Relaxed structures from a DFT study of EtOH adsorbed on Ge(100)-(2×1), with one H on each dimer atom

They can include metastable forms and reference structures, such as a clean host or a free molecule. Learned potentials proposed many of the starting structures, and made any amorphous part.

A slab (C2Ge56H30O), relaxed in r2SCAN+rVV10 with the first 32 atoms held:
89
Lattice="11.3135 0 0 0 11.3135 0 0 0 32" pbc="T T F"
H 3.677 0.849 5.007
H 9.331 0.846 5
H 4.808 1.98 5.007
H 10.467 1.982 5
H 0.846 3.674 5
H 6.505 3.677 5.007
H 1.982 4.811 5
H 7.637 4.808 5.007
H 3.674 6.503 5
H 9.334 6.505 5.007
H 4.811 7.639 5
H 10.465 7.637 5.007
H 0.849 9.334 5.007
H 6.503 9.331 5
H 1.98 10.465 5.007
H 7.639 10.467 5
Ge 2.828 0 5.937
Ge 8.485 0 5.937
Ge 0 2.828 5.937
Ge 5.657 2.828 5.937
Ge 2.828 5.657 5.937
Ge 8.485 5.657 5.937
Ge 0 8.485 5.937
Ge 5.657 8.485 5.937
Ge 1.414 1.414 7.352
Ge 7.071 1.414 7.352
Ge 4.243 4.243 7.352
Ge 9.899 4.243 7.352
Ge 1.414 7.071 7.352
Ge 7.071 7.071 7.352
Ge 4.243 9.899 7.352
Ge 9.899 9.899 7.352
Ge 11.292 0.022 8.758
Ge 2.807 2.849 8.758
Ge 8.507 2.806 8.757
Ge 0.022 5.635 8.757
Ge 5.635 5.68 8.758
Ge 2.852 8.463 8.758
Ge 8.461 8.508 8.758
Ge 5.678 11.291 8.758
Ge 4.24 1.411 10.085
Ge 7.072 4.243 10.083
Ge 9.896 7.069 10.081
Ge 1.417 9.902 10.082
Ge 9.898 1.413 10.253
Ge 1.414 4.242 10.251
Ge 4.25 7.077 10.255
Ge 7.066 9.896 10.256
Ge 5.657 2.827 11.441
Ge 8.48 5.66 11.446
Ge 11.312 8.486 11.436
Ge 2.836 11.305 11.451
Ge 0 2.826 11.71
Ge 2.831 5.661 11.705
Ge 5.657 8.488 11.73
Ge 8.482 11.312 11.711
Ge 1.498 1.332 12.995
Ge 6.983 1.493 13.002
Ge 4.322 4.16 12.995
Ge 9.819 4.325 12.995
Ge 7.16 6.995 13.015
Ge 1.332 7.155 12.989
Ge 9.98 9.814 12.996
Ge 4.163 9.981 13.027
Ge 6.196 5.115 14.249
Ge 5.121 0.538 14.27
Ge 3.357 2.301 14.256
Ge 7.961 3.351 14.256
Ge 10.791 6.186 14.25
Ge 9.029 7.949 14.261
Ge 2.283 9.019 14.257
Ge 0.523 10.786 14.253
H 5.154 7.706 15.536
O 5.666 8.523 15.537
H 5.498 0.203 15.722
H 2.976 2.688 15.697
H 8.331 2.982 15.704
H 5.809 5.484 15.7
H 11.176 5.807 15.692
H 8.694 8.325 15.712
H 2.623 8.624 15.704
H 0.146 11.16 15.698
H 6.703 9.664 16.83
C 6.079 8.77 16.883
H 6.712 7.947 17.238
H 4.29 9.819 17.471
C 4.906 8.986 17.815
H 4.276 8.094 17.864
H 5.256 9.205 18.826

A slab (C2Ge56H30O), relaxed in r2SCAN+rVV10 with the first 32 atoms held:
89
Lattice="11.3135 0 0 0 11.3135 0 0 0 32" pbc="T T F"
H 3.677 0.849 5.007
H 9.331 0.846 5
H 4.808 1.98 5.007
H 10.467 1.982 5
H 0.846 3.674 5
H 6.505 3.677 5.007
H 1.982 4.811 5
H 7.637 4.808 5.007
H 3.674 6.503 5
H 9.334 6.505 5.007
H 4.811 7.639 5
H 10.465 7.637 5.007
H 0.849 9.334 5.007
H 6.503 9.331 5
H 1.98 10.465 5.007
H 7.639 10.467 5
Ge 2.828 0 5.937
Ge 8.485 0 5.937
Ge 0 2.828 5.937
Ge 5.657 2.828 5.937
Ge 2.828 5.657 5.937
Ge 8.485 5.657 5.937
Ge 0 8.485 5.937
Ge 5.657 8.485 5.937
Ge 1.414 1.414 7.352
Ge 7.071 1.414 7.352
Ge 4.243 4.243 7.352
Ge 9.899 4.243 7.352
Ge 1.414 7.071 7.352
Ge 7.071 7.071 7.352
Ge 4.243 9.899 7.352
Ge 9.899 9.899 7.352
Ge 11.291 0.023 8.758
Ge 8.508 2.807 8.758
Ge 2.806 2.85 8.758
Ge 0.022 5.633 8.758
Ge 5.635 5.679 8.758
Ge 2.85 8.463 8.758
Ge 8.463 8.507 8.757
Ge 5.678 11.292 8.758
Ge 4.239 1.412 10.085
Ge 7.071 4.244 10.083
Ge 9.897 7.068 10.081
Ge 1.416 9.902 10.082
Ge 9.905 1.421 10.255
Ge 1.411 4.237 10.256
Ge 4.241 7.07 10.253
Ge 7.07 9.899 10.252
Ge 5.655 2.829 11.442
Ge 8.489 5.652 11.447
Ge 0.001 8.483 11.435
Ge 2.82 0.007 11.451
Ge 8.489 0.003 11.705
Ge 0.003 2.828 11.73
Ge 2.826 5.653 11.711
Ge 5.655 8.486 11.71
Ge 1.496 1.335 13.026
Ge 6.988 1.494 12.995
Ge 4.321 4.155 13.003
Ge 9.823 4.331 13.015
Ge 7.154 6.991 12.995
Ge 1.328 7.151 12.995
Ge 9.983 9.817 12.989
Ge 4.16 9.983 12.996
Ge 7.942 3.368 14.249
Ge 5.128 0.529 14.258
Ge 3.363 2.293 14.271
Ge 6.179 5.134 14.256
Ge 10.778 6.201 14.262
Ge 9.014 7.962 14.25
Ge 2.301 9.008 14.253
Ge 0.534 10.767 14.257
H 10.525 2.315 15.511
O 0.027 2.827 15.544
H 5.515 0.147 15.698
H 3.021 2.67 15.722
H 8.31 2.98 15.701
H 5.811 5.503 15.704
H 11.155 5.867 15.712
H 8.634 8.347 15.692
H 2.674 8.63 15.698
H 0.14 11.108 15.704
C 0.213 3.25 16.896
H 1.107 3.876 16.879
H 10.687 3.885 17.21
H 1.237 1.469 17.546
C 0.388 2.084 17.845
H 10.809 1.453 17.856
H 0.557 2.442 18.863

A slab (C2Ge56H30O), relaxed in r2SCAN+rVV10 with the first 32 atoms held:
89
Lattice="11.3135 0 0 0 11.3135 0 0 0 32" pbc="T T F"
H 3.677 0.849 5.007
H 9.331 0.846 5
H 4.808 1.98 5.007
H 10.467 1.982 5
H 0.846 3.674 5
H 6.505 3.677 5.007
H 1.982 4.811 5
H 7.637 4.808 5.007
H 3.674 6.503 5
H 9.334 6.505 5.007
H 4.811 7.639 5
H 10.465 7.637 5.007
H 0.849 9.334 5.007
H 6.503 9.331 5
H 1.98 10.465 5.007
H 7.639 10.467 5
Ge 2.828 0 5.937
Ge 8.485 0 5.937
Ge 0 2.828 5.937
Ge 5.657 2.828 5.937
Ge 2.828 5.657 5.937
Ge 8.485 5.657 5.937
Ge 0 8.485 5.937
Ge 5.657 8.485 5.937
Ge 1.414 1.414 7.352
Ge 7.071 1.414 7.352
Ge 4.243 4.243 7.352
Ge 9.899 4.243 7.352
Ge 1.414 7.071 7.352
Ge 7.071 7.071 7.352
Ge 4.243 9.899 7.352
Ge 9.899 9.899 7.352
Ge 11.293 0.021 8.759
Ge 2.807 2.849 8.758
Ge 8.508 2.805 8.756
Ge 0.023 5.634 8.757
Ge 5.634 5.682 8.758
Ge 2.85 8.464 8.758
Ge 8.46 8.508 8.758
Ge 5.678 11.292 8.758
Ge 4.239 1.409 10.086
Ge 7.07 4.242 10.078
Ge 9.9 7.072 10.079
Ge 1.419 9.903 10.087
Ge 9.899 1.412 10.252
Ge 1.416 4.242 10.252
Ge 4.245 7.078 10.256
Ge 7.064 9.896 10.255
Ge 5.654 2.83 11.439
Ge 8.492 5.65 11.438
Ge 11.312 8.487 11.442
Ge 2.842 11.301 11.459
Ge 8.479 -0.001 11.708
Ge 0.005 2.823 11.709
Ge 2.83 5.661 11.708
Ge 5.652 8.49 11.728
Ge 1.5 1.329 12.997
Ge 6.983 1.496 12.994
Ge 4.323 4.163 12.995
Ge 9.821 4.317 12.996
Ge 7.155 6.978 12.988
Ge 1.334 7.157 12.996
Ge 9.981 9.823 12.998
Ge 4.168 9.978 13.041
Ge 9.029 7.942 14.241
Ge 5.127 0.545 14.271
Ge 3.359 2.303 14.255
Ge 7.957 3.352 14.251
Ge 6.194 5.115 14.251
Ge 10.792 6.178 14.252
Ge 2.29 9.013 14.271
Ge 0.53 10.783 14.259
H 6.438 8.118 15.599
O 5.606 8.605 15.619
H 5.52 0.232 15.721
H 2.976 2.69 15.696
H 8.333 2.975 15.695
H 5.829 5.485 15.699
H 11.161 5.81 15.7
H 8.646 8.306 15.695
H 2.613 8.62 15.721
H 0.143 11.164 15.7
H 4.449 9.582 16.946
C 5.329 8.936 16.98
H 4.234 7.133 17.409
H 6.152 9.529 17.398
C 5.06 7.711 17.827
H 5.941 7.065 17.87
H 4.804 7.999 18.849
